Relaxed structures from a DFT study of the intrinsic stacking fault on (111) in a random zinc-blende Ga0.5Al0.5P alloy

They can include metastable forms and reference structures, such as a clean host or a free molecule. Learned potentials proposed many of the starting structures, and made any amorphous part.

The alloy (36 Al, 36 Ga and 72 P atoms), relaxed in r2SCAN:
144
Lattice="11.5957 -6.6948 0 0 13.3896 0 1.9326 1.1158 18.9634" pbc="T T T"
Al 7.729 -2.235 0.385
Al 11.596 -2.235 0.386
Ga 1.933 1.113 0.385
Al 5.802 1.117 0.387
Ga 9.661 1.117 0.384
Al 3.873 4.464 0.388
Ga 7.734 4.468 0.392
Al 11.597 4.468 0.392
Al 1.938 7.815 0.388
Ga 5.8 7.814 0.39
Ga 9.66 7.809 0.391
Ga 3.864 11.158 0.385
P 7.728 -2.236 2.753
P 11.596 -2.235 2.755
P 1.933 1.114 2.753
P 5.799 1.113 2.755
P 9.663 1.116 2.753
P 3.868 4.462 2.755
P 7.732 4.463 2.756
P 11.595 4.465 2.758
P 1.934 7.814 2.756
P 5.796 7.813 2.754
P 9.66 7.81 2.755
P 3.862 11.157 2.752
Al 11.595 -4.47 3.55
Ga 5.794 -1.122 3.545
Al 9.661 -1.117 3.549
Ga 5.803 5.583 3.546
Ga 9.66 5.582 3.549
Ga 3.866 8.929 3.547
Ga 7.728 8.921 3.547
Ga 1.932 12.274 3.549
Al 3.866 2.227 3.551
Al 7.733 2.231 3.551
Al 11.596 2.234 3.552
Al 1.936 5.582 3.552
P 11.594 -4.467 5.927
P 5.796 -1.117 5.921
P 9.664 -1.109 5.925
P 3.86 2.227 5.927
P 7.734 2.236 5.928
P 11.595 2.235 5.928
P 1.935 5.584 5.927
P 5.804 5.574 5.922
P 9.662 5.578 5.925
P 3.864 8.925 5.922
P 7.734 8.923 5.922
P 1.928 12.273 5.924
Al 7.731 -2.231 6.713
Al 11.596 -2.229 6.718
Ga 1.928 1.11 6.725
Al 5.799 1.115 6.717
Ga 9.664 1.124 6.729
Al 3.869 4.462 6.716
Ga 7.736 4.465 6.726
Ga 11.591 4.467 6.72
Ga 1.932 7.817 6.725
Al 5.799 7.805 6.714
Ga 9.663 7.803 6.722
Al 3.864 11.156 6.716
P 7.724 -2.233 9.091
P 11.595 -2.227 9.094
P 1.939 1.116 9.098
P 5.8 1.113 9.096
P 9.66 1.121 9.1
P 3.874 4.46 9.094
P 7.728 4.463 9.1
P 11.592 4.471 9.093
P 1.936 7.816 9.098
P 5.793 7.804 9.093
P 9.659 7.806 9.097
P 3.87 11.155 9.095
Al 11.596 -4.463 9.878
Ga 5.798 -1.115 9.892
Al 9.655 -1.114 9.881
Ga 3.873 2.231 9.885
Ga 7.727 2.233 9.89
Al 11.595 2.24 9.88
Al 1.94 5.58 9.88
Ga 5.799 5.578 9.892
Ga 9.657 5.576 9.888
Ga 3.869 8.926 9.892
Al 7.722 8.923 9.881
Al 1.936 12.272 9.881
P 11.594 -4.462 12.249
P 9.661 -1.113 12.25
P 11.598 2.235 12.25
P 1.935 5.586 12.249
P 7.729 8.926 12.25
P 5.8 -1.117 12.255
P 3.866 2.23 12.252
P 7.731 2.231 12.254
P 5.799 5.579 12.255
P 9.66 5.578 12.252
P 3.866 8.927 12.256
P 1.933 12.271 12.25
Al 9.658 -3.344 13.042
Al 3.867 -0.003 13.041
Ga 7.73 0 13.043
Al 11.593 0.004 13.041
Al 5.797 3.346 13.042
Ga 9.663 3.346 13.037
Al 1.934 3.353 13.037
Ga 3.869 6.698 13.041
Ga 7.728 6.695 13.035
Al 11.595 6.694 13.04
Ga 1.934 10.041 13.042
Ga 5.798 10.042 13.04
P 9.659 -3.345 15.41
P 3.866 0.001 15.408
P 7.727 0 15.409
P 11.593 -0.001 15.407
P 1.931 3.348 15.406
P 5.796 3.343 15.41
P 9.662 3.343 15.403
P 3.865 6.693 15.408
P 7.73 6.693 15.404
P 11.594 6.695 15.409
P 1.936 10.041 15.408
P 5.797 10.043 15.404
Ga 7.726 -2.229 16.195
Ga 11.593 -2.232 16.198
Al 1.933 1.119 16.2
Ga 5.797 1.111 16.199
Ga 9.661 1.112 16.192
Ga 3.864 4.46 16.196
Al 7.73 4.46 16.195
Al 11.595 4.46 16.194
Al 1.931 7.809 16.195
Al 5.799 7.81 16.192
Al 9.66 7.812 16.196
Ga 3.87 11.161 16.194
P 7.728 -2.23 18.561
P 11.595 -2.235 18.564
P 1.931 1.118 18.565
P 5.8 1.115 18.563
P 9.664 1.114 18.559
P 3.87 4.463 18.563
P 7.737 4.465 18.563
P 11.598 4.465 18.563
P 1.936 7.812 18.563
P 5.801 7.812 18.561
P 9.663 7.812 18.565
P 3.866 11.161 18.562

The alloy (36 Al, 36 Ga and 72 P atoms), relaxed in r2SCAN:
144
Lattice="11.5957 -6.6948 0 0 13.3896 0 -1.9326 1.1158 18.9633" pbc="T T T"
Al 7.727 -2.235 0.386
Ga 1.932 1.114 0.385
Al 5.8 1.116 0.388
Ga 9.659 1.117 0.384
Al -0.002 4.461 0.385
Al 3.871 4.465 0.388
Ga 7.732 4.468 0.394
Al 1.936 7.815 0.388
Ga 5.799 7.813 0.39
Ga 9.659 7.81 0.391
Al 0 11.162 0.391
Ga 3.863 11.158 0.385
P 7.729 -2.237 2.754
P 1.936 1.116 2.753
P 5.8 1.112 2.755
P 9.663 1.115 2.753
P 0.002 4.461 2.754
P 3.87 4.462 2.755
P 7.731 4.463 2.757
P 1.936 7.814 2.756
P 5.798 7.811 2.755
P 9.66 7.811 2.755
P -0.001 11.16 2.756
P 3.866 11.156 2.752
Ga 1.935 -1.116 3.543
Ga 5.796 -1.121 3.548
Al 9.661 -1.117 3.549
Al -0.001 2.227 3.55
Al 7.731 2.23 3.55
Ga 5.802 5.583 3.549
Ga 9.659 5.583 3.548
Ga 3.871 8.928 3.549
Ga 7.727 8.92 3.549
Al 3.871 2.23 3.552
Al 1.939 5.58 3.551
Al 0 8.928 3.551
P 1.932 -1.116 5.92
P 5.798 -1.111 5.923
P 9.666 -1.111 5.926
P -0.005 2.228 5.926
P 3.868 2.234 5.928
P 7.731 2.235 5.927
P 1.94 5.573 5.927
P 5.798 5.578 5.925
P 9.658 5.579 5.924
P -0.003 8.924 5.926
P 3.87 8.924 5.923
P 7.728 8.923 5.924
Al 3.866 -2.23 6.713
Al 7.731 -2.229 6.714
Al 1.933 1.115 6.719
Ga 5.799 1.121 6.724
Ga 9.66 1.121 6.729
Al 0.003 4.461 6.719
Ga 3.873 4.463 6.729
Ga 7.726 4.467 6.721
Al 1.934 7.806 6.717
Ga 5.8 7.804 6.72
Ga 9.657 7.806 6.721
Al -0.001 11.157 6.716
P 9.668 -5.578 9.096
P 7.728 -2.228 9.092
P 1.933 1.114 9.097
P 5.794 1.12 9.097
P 9.665 1.121 9.101
P 0.007 4.46 9.095
P 3.864 4.462 9.102
P 7.727 4.47 9.094
P 1.929 7.805 9.095
P 5.794 7.806 9.095
P 0.004 11.157 9.095
P 3.859 11.158 9.091
Al 7.73 -4.463 9.878
Ga 1.932 -1.114 9.893
Al 5.79 -1.114 9.88
Al 9.669 -1.116 9.881
Ga 0.006 2.231 9.886
Ga 3.862 2.232 9.89
Al 7.728 2.239 9.88
Ga 1.934 5.578 9.892
Ga 5.793 5.577 9.889
Al 9.666 5.578 9.881
Ga 0.004 8.927 9.891
Al 3.858 8.924 9.881
P 7.727 -4.461 12.249
P 5.795 -1.113 12.249
P 9.664 -1.11 12.249
P 7.731 2.235 12.25
P 9.662 5.577 12.25
P 1.934 -1.117 12.255
P -0.001 2.23 12.253
P 3.865 2.231 12.254
P 1.932 5.579 12.254
P 5.794 5.578 12.252
P 0 8.928 12.255
P 3.863 8.926 12.25
Al 5.793 -3.344 13.042
Al 9.663 -3.342 13.038
Ga 3.864 0 13.043
Al 7.727 0.004 13.041
Al 1.931 3.345 13.042
Ga 5.797 3.346 13.037
Ga 9.664 3.347 13.041
Ga 0.003 6.698 13.04
Ga 3.862 6.695 13.035
Al 7.729 6.694 13.04
Ga 1.932 10.042 13.04
Al 0.001 13.386 13.041
P 5.796 -3.345 15.41
P 9.664 -3.346 15.406
P 0.002 0.001 15.408
P 3.865 0 15.409
P 7.73 -0.001 15.408
P 1.933 3.343 15.41
P 5.798 3.343 15.403
P 9.668 3.347 15.407
P 0.002 6.693 15.408
P 3.867 6.693 15.404
P 7.731 6.695 15.409
P 1.934 10.043 15.404
Al 9.665 -5.576 16.2
Ga 3.862 -2.229 16.195
Ga 7.729 -2.232 16.198
Ga 1.933 1.111 16.199
Ga 5.797 1.112 16.193
Al 9.663 1.114 16.195
Ga 0 4.46 16.196
Al 3.866 4.46 16.195
Al 7.731 4.46 16.194
Al 1.936 7.81 16.192
Al 5.797 7.812 16.197
Ga 0.006 11.161 16.194
P 9.659 -5.576 18.565
P 7.727 -2.234 18.564
P 1.933 1.115 18.563
P 5.796 1.114 18.56
P 9.664 1.118 18.562
P 0.003 4.464 18.563
P 3.869 4.464 18.563
P 7.73 4.465 18.563
P 1.934 7.812 18.561
P 5.796 7.812 18.565
P -0.002 11.161 18.562
P 3.861 11.159 18.561

The alloy (36 Al, 36 Ga and 72 P atoms), relaxed in r2SCAN:
144
Lattice="11.5957 -6.6948 0 0 13.3896 0 0 -2.2316 18.9642" pbc="T T T"
Ga 9.659 -5.581 0.39
Ga 3.864 -2.232 0.385
Al 7.728 -2.236 0.385
Ga 1.932 1.112 0.384
Al 5.801 1.114 0.388
Ga 9.661 1.115 0.385
Al -0.001 4.459 0.385
Al 3.872 4.463 0.388
Ga 7.733 4.467 0.393
Al 1.938 7.814 0.388
Ga 5.8 7.813 0.388
Al 0.001 11.161 0.391
P 9.66 -5.578 2.755
P 3.865 -2.23 2.752
P 7.728 -2.233 2.753
P 1.934 1.115 2.752
P 5.8 1.111 2.755
P 9.664 1.116 2.755
P 0.001 4.462 2.754
P 3.869 4.462 2.755
P 7.732 4.463 2.757
P 11.595 4.465 2.757
P 1.935 7.815 2.755
P 5.798 7.813 2.752
Ga 7.727 -4.463 3.545
Ga 1.932 -1.117 3.546
Al 9.661 -1.117 3.55
Al -0.001 2.23 3.548
Ga 5.804 5.584 3.545
Ga 9.66 5.581 3.548
Ga 3.869 8.931 3.544
Ga 5.797 -1.12 3.551
Al 3.87 2.227 3.55
Al 7.731 2.229 3.551
Al 1.936 5.581 3.55
Al 0 8.93 3.552
P 7.73 -4.457 5.92
P 1.928 -1.118 5.922
P 5.798 -1.114 5.926
P 9.663 -1.111 5.927
P 0.002 2.236 5.924
P 3.872 2.223 5.925
P 7.731 2.229 5.929
P 11.59 2.231 5.928
P 1.932 5.577 5.925
P 5.803 5.577 5.921
P 9.66 5.579 5.923
P 3.864 8.925 5.92
Al 9.663 -5.574 6.715
Al 3.863 -2.233 6.715
Ga 7.731 -2.225 6.72
Ga 11.593 -2.226 6.727
Al 1.935 1.114 6.718
Ga 5.805 1.113 6.73
Ga 9.658 1.118 6.729
Al 3.868 4.457 6.716
Ga 7.733 4.457 6.722
Ga 11.591 4.462 6.719
Al 1.931 7.809 6.719
Al 5.799 7.812 6.712
P 9.661 -5.574 9.092
P 3.866 -2.233 9.095
P 7.726 -2.227 9.094
P 1.939 1.112 9.095
P 5.796 1.113 9.103
P 9.66 1.122 9.1
P 0.003 4.468 9.1
P 3.862 4.456 9.094
P 7.728 4.459 9.097
P 1.938 7.808 9.097
P 5.792 7.81 9.09
P 0.005 11.161 9.094
Al 7.722 -4.46 9.879
Ga 1.939 -1.117 9.886
Ga 5.794 -1.117 9.891
Al 9.66 -1.11 9.881
Al 0.006 2.232 9.881
Ga 3.866 2.229 9.892
Ga 7.724 2.229 9.89
Ga 1.937 5.578 9.892
Al 5.79 5.576 9.881
Al 9.664 5.58 9.877
Al 0.005 8.926 9.881
Ga 3.866 8.928 9.893
P 7.728 -4.461 12.249
P 0.001 2.237 12.249
P 5.796 5.577 12.25
P 9.661 5.58 12.249
P 0 8.924 12.25
P 1.933 -1.118 12.253
P 5.799 -1.118 12.255
P 9.664 -1.114 12.251
P 3.866 2.23 12.255
P 7.727 2.23 12.253
P 1.933 5.579 12.255
P 3.868 8.925 12.255
Ga 5.798 -3.348 13.044
Al 9.66 -3.345 13.042
Al 0 0.005 13.038
Al 3.864 -0.003 13.043
Ga 7.73 -0.002 13.039
Ga 1.936 3.35 13.041
Ga 5.795 3.348 13.036
Al 9.662 3.346 13.04
Ga 0.001 6.694 13.041
Ga 3.865 6.694 13.039
Al 7.725 6.698 13.041
Al 1.934 10.038 13.041
P 5.796 -3.345 15.409
P 9.662 -3.347 15.408
P -0.001 0.003 15.406
P 3.864 -0.003 15.411
P 7.73 -0.003 15.405
P 1.933 3.347 15.408
P 5.799 3.347 15.404
P 9.662 3.349 15.41
P 0.004 6.696 15.408
P 3.865 6.697 15.404
P 7.728 6.699 15.409
P 1.934 10.045 15.409
Ga 9.661 -5.578 16.198
Ga 3.865 -2.235 16.2
Ga 7.729 -2.235 16.194
Ga 1.932 1.114 16.196
Al 5.798 1.114 16.196
Al 9.663 1.114 16.195
Al -0.001 4.463 16.195
Al 3.868 4.464 16.192
Al 7.728 4.467 16.196
Ga 1.938 7.815 16.194
Ga 5.794 7.815 16.194
Al 0.001 11.163 16.2
P 9.661 -5.583 18.564
P 3.866 -2.234 18.563
P 7.73 -2.235 18.561
P 1.936 1.114 18.563
P 5.803 1.115 18.565
P 9.664 1.115 18.565
P 0.003 4.463 18.563
P 3.868 4.462 18.561
P 7.73 4.462 18.564
P 11.593 4.464 18.565
P 1.932 7.812 18.562
P 5.794 7.811 18.561

The alloy (36 Al, 36 Ga and 72 P atoms), relaxed in r2SCAN:
144
Lattice="11.5957 -6.6948 0 0 13.3896 0 -1.9326 1.1158 18.9638" pbc="T T T"
Ga 3.864 -2.231 0.388
Al 7.73 -2.236 0.386
Ga 1.933 1.112 0.386
Al 5.801 1.115 0.389
Ga 9.661 1.116 0.385
Al -0.001 4.459 0.386
Al 3.872 4.464 0.391
Ga 7.734 4.467 0.395
Al 1.937 7.814 0.391
Ga 5.801 7.812 0.392
Ga 9.66 7.808 0.391
Al 0.001 11.162 0.393
P 3.863 -2.23 2.755
P 7.727 -2.235 2.756
P 1.934 1.116 2.754
P 5.798 1.112 2.756
P 9.662 1.116 2.754
P 0 4.461 2.756
P 3.868 4.465 2.759
P 7.731 4.465 2.759
P 1.933 7.816 2.758
P 5.796 7.813 2.756
P 9.659 7.811 2.755
P -0.002 11.161 2.76
Ga 1.931 -1.115 3.543
Ga 5.796 -1.121 3.545
Al 9.66 -1.116 3.545
Al -0.001 2.226 3.544
Al 3.869 2.231 3.547
Al 7.73 2.231 3.544
Al 1.933 5.583 3.548
Ga 5.803 5.584 3.545
Ga 9.66 5.584 3.546
Al -0.002 8.929 3.547
Ga 3.868 8.931 3.542
Ga 7.727 8.922 3.542
P 1.933 -1.115 5.91
P 5.797 -1.115 5.91
P 9.664 -1.117 5.912
P 0.003 2.228 5.911
P 3.868 2.236 5.914
P 7.732 2.234 5.912
P 1.931 5.58 5.916
P 5.8 5.579 5.911
P 9.664 5.576 5.911
P -0.003 8.925 5.914
P 3.864 8.928 5.91
P 7.732 8.922 5.909
Al 9.665 -3.353 6.705
Al 5.8 -3.349 6.701
Al 3.865 0.005 6.706
Ga 7.732 0.003 6.702
Al 1.933 3.347 6.711
Ga 9.663 3.346 6.707
Ga 5.803 3.35 6.708
Ga -0.002 6.698 6.712
Al 3.865 6.695 6.707
Ga 7.732 6.689 6.702
Al 1.927 10.044 6.707
Ga -0.001 13.386 6.704
P 9.668 -3.354 9.081
P 0.002 0 9.08
P 3.861 0.006 9.082
P 7.729 -0.001 9.077
P 5.795 3.348 9.083
P 9.668 3.343 9.081
P 1.934 3.351 9.087
P 0.005 6.696 9.085
P 3.864 6.694 9.084
P 7.727 6.688 9.078
P 1.93 10.046 9.084
P 5.795 10.042 9.078
Ga 1.932 -1.112 9.882
Al 5.792 -1.113 9.874
Al 9.667 -1.117 9.871
Ga 0.008 2.228 9.878
Ga 3.864 2.235 9.884
Al 7.732 2.232 9.873
Ga 1.934 5.58 9.884
Ga 5.792 5.574 9.88
Al 9.665 5.574 9.871
Ga 0.003 8.926 9.883
Al 3.86 8.926 9.88
Al 7.729 8.922 9.872
P 9.666 -1.109 12.249
P 9.664 5.573 12.249
P 7.727 8.926 12.25
P 1.936 -1.117 12.255
P 5.795 -1.113 12.251
P 0.002 2.228 12.253
P 3.868 2.231 12.257
P 7.732 2.236 12.252
P 1.931 5.582 12.257
P 5.792 5.576 12.253
P 0 8.929 12.257
P 3.86 8.925 12.256
Al 5.792 -3.345 13.041
Al 9.664 -3.343 13.034
Ga 3.865 0 13.048
Al 7.729 0.003 13.04
Al 1.932 3.347 13.041
Ga 5.798 3.346 13.044
Ga 9.664 3.345 13.048
Ga 0.003 6.7 13.047
Ga 3.861 6.695 13.042
Al 7.729 6.691 13.037
Ga 1.93 10.044 13.046
Al 0.001 13.384 13.039
P 5.795 -3.344 15.41
P 9.662 -3.345 15.404
P 0.001 0.002 15.408
P 3.863 0.001 15.412
P 7.729 -0.001 15.407
P 1.931 3.344 15.41
P 5.797 3.343 15.408
P 9.667 3.348 15.413
P 0 6.694 15.413
P 3.865 6.693 15.408
P 7.73 6.696 15.408
P 1.932 10.045 15.409
Al 9.664 -5.575 16.199
Ga 3.862 -2.229 16.198
Ga 7.729 -2.231 16.198
Ga 1.931 1.112 16.2
Ga 5.797 1.111 16.195
Al 9.661 1.114 16.198
Ga -0.002 4.459 16.198
Al 3.865 4.46 16.198
Al 7.73 4.462 16.196
Al 1.935 7.811 16.196
Al 5.797 7.813 16.197
Ga 0.005 11.163 16.198
P 9.662 -5.578 18.565
P 7.73 -2.236 18.564
P 1.935 1.114 18.564
P 5.798 1.112 18.561
P 9.666 1.116 18.565
P 0.005 4.463 18.565
P 3.871 4.464 18.567
P 7.732 4.464 18.565
P 1.936 7.811 18.565
P 5.798 7.81 18.565
P 0 11.161 18.565
P 3.862 11.158 18.564

The alloy (36 Al, 36 Ga and 72 P atoms), relaxed in r2SCAN:
144
Lattice="11.5957 -6.6948 0 0 13.3896 0 0 -2.2316 18.9639" pbc="T T T"
Ga 9.66 -5.58 0.39
Ga 3.864 -2.23 0.389
Al 7.729 -2.235 0.387
Al 11.594 -2.234 0.387
Ga 1.932 1.114 0.386
Al 5.801 1.117 0.389
Ga 9.66 1.118 0.385
Al 3.871 4.465 0.391
Ga 7.734 4.468 0.395
Al 1.936 7.816 0.39
Ga 5.8 7.813 0.392
Al 0 11.164 0.392
P 9.66 -5.58 2.755
P 3.865 -2.232 2.756
P 7.728 -2.237 2.756
P 1.935 1.114 2.754
P 5.799 1.11 2.757
P 9.663 1.115 2.754
P 0 4.46 2.756
P 3.868 4.463 2.759
P 7.731 4.463 2.759
P 1.935 7.814 2.758
P 5.797 7.811 2.756
P -0.001 11.159 2.759
Ga 7.727 -4.469 3.542
Ga 1.932 -1.116 3.542
Ga 5.797 -1.122 3.547
Al 9.661 -1.117 3.545
Al 0 2.225 3.544
Al 3.87 2.229 3.547
Al 7.731 2.229 3.545
Al 1.934 5.581 3.547
Ga 5.803 5.582 3.545
Ga 9.661 5.582 3.544
Al -0.001 8.928 3.547
Ga 3.869 8.929 3.542
P 7.729 -4.466 5.908
P 1.934 -1.114 5.91
P 5.799 -1.115 5.913
P 9.661 -1.114 5.913
P 0.003 2.229 5.911
P 3.868 2.235 5.914
P 7.731 2.233 5.913
P 11.592 2.232 5.914
P 1.931 5.58 5.915
P 5.798 5.578 5.911
P 9.663 5.576 5.909
P 3.865 8.929 5.909
Ga 11.594 -6.7 6.702
Al 9.663 -3.351 6.704
Al 5.798 -3.347 6.704
Al 3.867 0.005 6.707
Ga 7.729 0.004 6.708
Ga 11.593 0.002 6.709
Al 1.935 3.349 6.711
Ga 5.804 3.347 6.708
Ga 9.659 3.347 6.707
Al 3.863 6.698 6.707
Ga 7.732 6.691 6.698
Al 1.93 10.044 6.705
P 9.663 -3.35 9.079
P 5.794 -3.343 9.082
P 0.004 -0.004 9.078
P 3.867 0.003 9.084
P 7.726 -0.001 9.083
P 5.796 3.346 9.083
P 9.659 3.34 9.081
P 1.94 3.351 9.086
P 0.004 6.692 9.083
P 3.863 6.701 9.084
P 7.728 6.694 9.075
P 1.936 10.045 9.081
Al 7.725 -4.462 9.874
Ga 1.939 -1.115 9.878
Ga 5.795 -1.113 9.884
Al 9.664 -1.115 9.874
Al 0.007 2.231 9.873
Ga 3.869 2.232 9.885
Ga 7.722 2.227 9.878
Ga 1.936 5.581 9.886
Al 5.794 5.579 9.875
Al 9.661 5.575 9.868
Al 0.003 8.924 9.873
Ga 3.867 8.931 9.886
P 9.66 5.579 12.248
P 0 8.92 12.25
P 7.727 -4.462 12.251
P 1.934 -1.117 12.253
P 5.8 -1.118 12.257
P 9.664 -1.112 12.252
P 0.004 2.238 12.25
P 3.866 2.234 12.257
P 7.724 2.228 12.252
P 1.933 5.582 12.259
P 5.793 5.577 12.253
P 3.87 8.925 12.257
Ga 5.798 -3.348 13.05
Al 9.661 -3.345 13.039
Al 0 0.004 13.036
Al 3.865 -0.001 13.041
Ga 7.731 -0.002 13.044
Ga 5.795 3.347 13.042
Al 9.661 3.344 13.036
Ga 1.937 3.352 13.046
Ga 0.001 6.693 13.049
Ga 3.865 6.696 13.047
Al 7.725 6.696 13.041
Al 1.934 10.038 13.039
P 5.796 -3.348 15.414
P 9.661 -3.349 15.407
P -0.001 0.001 15.405
P 3.864 -0.005 15.41
P 7.73 -0.005 15.408
P 1.934 3.345 15.412
P 5.799 3.345 15.408
P 9.662 3.348 15.407
P 0.004 6.694 15.413
P 3.865 6.696 15.409
P 7.728 6.697 15.409
P 1.934 10.043 15.407
Ga 9.661 -5.579 16.198
Ga 3.864 -2.236 16.201
Ga 7.73 -2.237 16.195
Al 11.594 -2.234 16.197
Ga 1.931 1.111 16.198
Al 5.797 1.112 16.198
Al 9.663 1.114 16.196
Al 3.868 4.463 16.196
Al 7.73 4.465 16.197
Ga 1.938 7.815 16.197
Ga 5.795 7.813 16.199
Al 0.001 11.161 16.199
P 9.661 -5.581 18.564
P 3.866 -2.232 18.565
P 7.73 -2.233 18.562
P 1.936 1.117 18.565
P 5.802 1.118 18.567
P 9.663 1.119 18.565
P 0.002 4.465 18.565
P 3.867 4.466 18.564
P 7.73 4.465 18.565
P 11.593 4.466 18.565
P 1.932 7.815 18.565
P 5.794 7.813 18.565

The alloy (36 Al, 36 Ga and 72 P atoms), relaxed in r2SCAN:
144
Lattice="11.5957 -6.6948 0 0 13.3896 0 1.9326 1.1158 18.9636" pbc="T T T"
Al 7.728 -2.236 0.387
Al 11.593 -2.236 0.386
Ga 1.931 1.112 0.386
Al 5.8 1.115 0.389
Ga 9.659 1.116 0.385
Al 3.87 4.464 0.391
Ga 7.733 4.467 0.395
Al 11.595 4.468 0.393
Al 1.935 7.814 0.39
Ga 5.8 7.812 0.392
Ga 9.659 7.808 0.391
Ga 3.863 11.158 0.389
P 7.729 -2.236 2.756
P 11.597 -2.233 2.756
P 1.937 1.116 2.754
P 5.8 1.112 2.757
P 9.664 1.117 2.754
P 3.87 4.465 2.759
P 7.733 4.465 2.76
P 11.596 4.467 2.76
P 1.935 7.816 2.758
P 5.798 7.813 2.757
P 9.661 7.811 2.756
P 3.865 11.159 2.756
Al 11.596 -4.468 3.543
Ga 5.798 -1.121 3.546
Al 9.661 -1.116 3.544
Al 3.871 2.231 3.546
Al 7.731 2.23 3.546
Al 11.595 2.235 3.547
Al 1.935 5.583 3.547
Ga 5.805 5.584 3.546
Ga 9.661 5.583 3.546
Ga 3.87 8.931 3.542
Ga 7.728 8.921 3.544
Ga 1.933 12.275 3.543
P 11.596 -4.467 5.91
P 5.798 -1.117 5.912
P 9.659 -1.116 5.912
P 3.868 2.235 5.913
P 7.731 2.233 5.914
P 11.59 2.233 5.914
P 1.932 5.58 5.914
P 5.8 5.578 5.912
P 9.661 5.575 5.912
P 3.865 8.929 5.909
P 7.728 8.921 5.91
P 1.932 12.275 5.91
Al 9.661 -3.352 6.704
Al 3.868 0.005 6.705
Ga 7.728 0.004 6.707
Ga 11.59 0.002 6.705
Al 1.934 3.346 6.708
Ga 5.804 3.349 6.709
Ga 9.657 3.348 6.71
Al 3.867 6.698 6.707
Ga 7.732 6.688 6.704
Ga 11.59 6.689 6.703
Al 1.93 10.042 6.705
Al 5.798 10.041 6.705
P 9.659 -3.35 9.079
P 3.868 0.003 9.082
P 7.726 0.004 9.081
P 11.596 0 9.08
P 1.938 3.345 9.083
P 9.659 3.345 9.084
P 5.8 3.351 9.083
P 3.874 6.7 9.084
P 7.729 6.691 9.081
P 11.591 6.687 9.08
P 1.939 10.04 9.081
P 5.795 10.046 9.083
Al 11.596 -4.468 9.872
Ga 5.799 -1.112 9.882
Al 9.659 -1.114 9.871
Ga 3.874 2.232 9.878
Ga 7.727 2.233 9.879
Al 11.598 2.233 9.874
Al 1.94 5.581 9.874
Ga 5.802 5.579 9.882
Ga 9.655 5.573 9.878
Ga 3.87 8.928 9.889
Al 7.725 8.924 9.877
Al 1.935 12.271 9.875
P 11.593 -4.464 12.25
P 9.66 -1.113 12.249
P 5.803 -1.117 12.255
P 3.868 2.231 12.253
P 7.732 2.229 12.254
P 11.597 2.236 12.253
P 1.936 5.588 12.25
P 5.798 5.581 12.255
P 9.656 5.576 12.252
P 3.866 8.93 12.261
P 7.725 8.923 12.254
P 1.933 12.269 12.251
Al 9.657 -3.346 13.04
Al 3.868 -0.004 13.038
Ga 7.731 0 13.048
Al 11.593 0.003 13.04
Al 5.799 3.347 13.041
Ga 9.662 3.345 13.043
Al 1.934 3.353 13.034
Ga 3.87 6.699 13.047
Ga 7.727 6.694 13.043
Al 11.594 6.691 13.038
Ga 1.933 10.041 13.049
Ga 5.798 10.044 13.047
P 9.661 -3.344 15.409
P 3.867 0.002 15.407
P 7.729 0.001 15.413
P 11.594 -0.001 15.407
P 1.933 3.349 15.404
P 5.797 3.344 15.41
P 9.663 3.343 15.408
P 3.867 6.693 15.412
P 7.731 6.693 15.409
P 11.595 6.696 15.408
P 1.937 10.043 15.413
P 5.798 10.045 15.41
Ga 7.728 -2.228 16.198
Ga 11.594 -2.232 16.197
Al 1.934 1.12 16.198
Ga 5.797 1.112 16.2
Ga 9.663 1.112 16.195
Ga 3.864 4.459 16.197
Al 7.73 4.46 16.198
Al 11.595 4.462 16.196
Al 1.931 7.809 16.197
Al 5.801 7.811 16.196
Al 9.662 7.814 16.197
Ga 3.871 11.163 16.198
P 7.726 -2.231 18.564
P 11.592 -2.236 18.564
P 1.929 1.117 18.565
P 5.798 1.114 18.564
P 9.661 1.112 18.561
P 3.868 4.463 18.564
P 7.734 4.464 18.567
P 11.595 4.464 18.565
P 1.933 7.811 18.564
P 5.799 7.811 18.564
P 9.661 7.81 18.565
P 3.864 11.161 18.565
